Relaxed structures from a DFT study of interstitial Ta in Si3N4 (P63/m)

They can include metastable forms, forms that only their symmetry keeps from distorting, and reference structures, such as a clean host or a free molecule. Many lattices were held, and may come from another functional. Learned potentials proposed many of the starting structures, and made any amorphous part.

A supercell with the defect (96 N, 72 Si and 1 Ta atoms, charge -2, net moment 1 μB), relaxed in HSE06:
169
Lattice="0 -13.173 0 11.4082 -6.5865 0 -3.8027 6.5865 11.6245" pbc="T T T"
N 8.631 -15.342 0.735
Si 5.391 -14.709 0.717
Si 10.028 -14.319 0.728
N 5.213 -12.976 0.731
N 1.385 -11.207 0.714
N 8.965 -11.203 0.733
Si -0.199 -10.498 0.721
Si 7.381 -10.499 0.729
N 0.002 -8.779 0.715
N 4.815 -8.757 0.735
N 7.583 -8.782 0.742
Si 1.588 -8.09 0.734
Si 9.175 -8.111 0.727
Si 6.214 -7.731 0.737
N 9.024 -6.386 0.73
N 5.197 -4.608 0.748
Si 3.593 -3.94 0.652
N 3.801 -2.214 0.711
N 1.002 -2.15 0.742
Si 2.431 -1.165 0.714
N 1.378 -6.375 0.75
N 2.788 -4.413 2.149
N 10.402 -17.579 2.168
Si 7.814 -15.839 2.178
N 6.221 -15.151 2.176
N 2.407 -13.38 2.169
N 10.002 -13.369 2.178
Si 5.181 -12.025 2.18
Si 2.211 -11.656 2.169
Si 9.815 -11.648 2.178
N 3.804 -10.977 2.173
N 6.582 -11 2.188
Si 4.011 -9.26 2.184
N 10.015 -8.563 2.18
N 2.431 -8.549 2.182
N 6.195 -6.787 2.191
Si 1.382 -5.423 2.185
Si 8.996 -5.421 2.172
Si 6.014 -5.057 2.195
N -0.003 -4.381 2.199
N 7.609 -4.386 2.194
Si 0.2 -2.665 2.179
N 8.605 -15.313 3.619
Si 5.381 -14.704 3.628
Si 10.028 -14.321 3.632
N 5.22 -12.975 3.63
N 1.377 -11.205 3.615
N 8.982 -11.202 3.636
Si -0.213 -10.482 3.645
Si 7.396 -10.501 3.637
N 0.006 -8.765 3.608
N 4.821 -8.754 3.632
N 7.597 -8.783 3.64
Si 1.593 -8.101 3.637
Si 9.184 -8.098 3.627
Si 6.223 -7.735 3.641
N 1.423 -6.372 3.639
N 9.01 -6.375 3.619
N 5.162 -4.631 3.643
Si 3.582 -3.918 3.61
N 1.005 -2.155 3.632
N 3.792 -2.205 3.612
Si 2.426 -1.158 3.616
N -1.08 2.26 5.043
Si 5.196 -12.035 5.09
Si 2.24 -11.652 5.059
N 3.834 -10.98 5.051
N 6.603 -11.01 5.092
Si 4.015 -9.268 5.083
N 2.432 -8.563 5.082
N -1.369 -6.778 5.076
N 6.205 -6.791 5.096
Si 1.38 -5.436 5.095
Si 8.985 -5.388 5.06
Si -1.581 -5.066 5.086
Si 6.002 -5.059 5.102
N 0.008 -4.378 5.099
N 2.759 -4.383 5.076
N 7.583 -4.374 5.082
Si 0.201 -2.664 5.077
Si 7.799 -2.645 5.079
N -1.393 -1.993 5.072
N 6.189 -1.997 5.07
N 2.435 -0.21 5.06
N 8.546 -15.212 6.473
N 5.216 -12.986 6.543
N 1.435 -11.24 6.497
N 8.998 -11.197 6.543
Si 7.409 -10.502 6.541
N -0.007 -8.82 6.525
N 4.829 -8.781 6.529
N 7.612 -8.78 6.548
Si 1.564 -8.148 6.54
Si 9.188 -8.08 6.514
Si -1.376 -7.763 6.526
Si 6.213 -7.748 6.546
N 1.412 -6.397 6.538
N 9.09 -6.359 6.506
N 5.12 -4.652 6.535
Si 3.57 -3.903 6.537
N 0.974 -2.09 6.543
Si 2.447 -1.126 6.53
N 3.799 -2.187 6.553
Si 5.437 -1.555 6.575
Si -0.384 2.602 6.693
Ta -0.03 0.264 7.382
Si 5.203 -12.028 7.991
N 3.845 -10.975 7.991
N 6.612 -11.014 7.988
Si 4.028 -9.261 7.997
N 2.44 -8.568 7.983
N -1.375 -6.812 7.991
N 6.13 -6.824 7.991
Si 1.372 -5.458 7.998
Si -1.586 -5.107 7.991
Si 5.957 -5.091 7.999
N 7.514 -4.489 7.992
N -0.006 -4.386 7.989
N 2.748 -4.392 7.99
Si 8.063 -2.836 7.998
Si 0.221 -2.678 8.018
N 6.274 -2.037 7.992
N -1.319 -1.816 8.003
N 2.271 -0.171 8.007
Si 2.205 1.624 8.03
N -1.695 2.864 8.004
Si -2.335 1.207 8.057
Si -0.236 2.451 9.202
Si 7.414 -10.512 9.44
N -0.002 -8.865 9.427
N 7.613 -8.802 9.437
Si 1.558 -8.182 9.444
Si -1.356 -7.801 9.449
N 1.409 -6.413 9.445
N -2.407 -4.621 9.437
Si 3.564 -3.895 9.447
N 3.795 -2.178 9.436
Si 5.431 -1.55 9.407
N 5.222 0.192 9.438
N 4.838 -8.774 9.453
Si 6.237 -7.74 9.451
N 5.12 -4.642 9.457
N 1.039 -2.203 9.469
Si -2.238 -1.466 9.481
Si 2.416 -1.138 9.47
N -2.616 0.194 9.523
N 1.536 2.14 9.536
N -2.869 4.553 9.516
N -1 2.1 10.843
Si 5.216 -12.034 10.895
N 6.622 -11.021 10.891
Si 4.028 -9.26 10.904
N 2.452 -8.543 10.906
N -1.361 -6.799 10.896
N 6.167 -6.789 10.906
Si 1.376 -5.454 10.891
Si -1.58 -5.089 10.891
Si 6.002 -5.056 10.894
N 0.003 -4.397 10.897
N 2.762 -4.404 10.905
N 7.582 -4.355 10.933
Si 0.207 -2.683 10.911
Si 7.789 -2.634 10.907
N -1.369 -1.954 10.907
N 6.182 -1.988 10.913
N 2.392 -0.189 10.917
Si -2.454 1.172 10.914
Si 2.265 1.558 10.932
N 3.868 -10.978 10.951
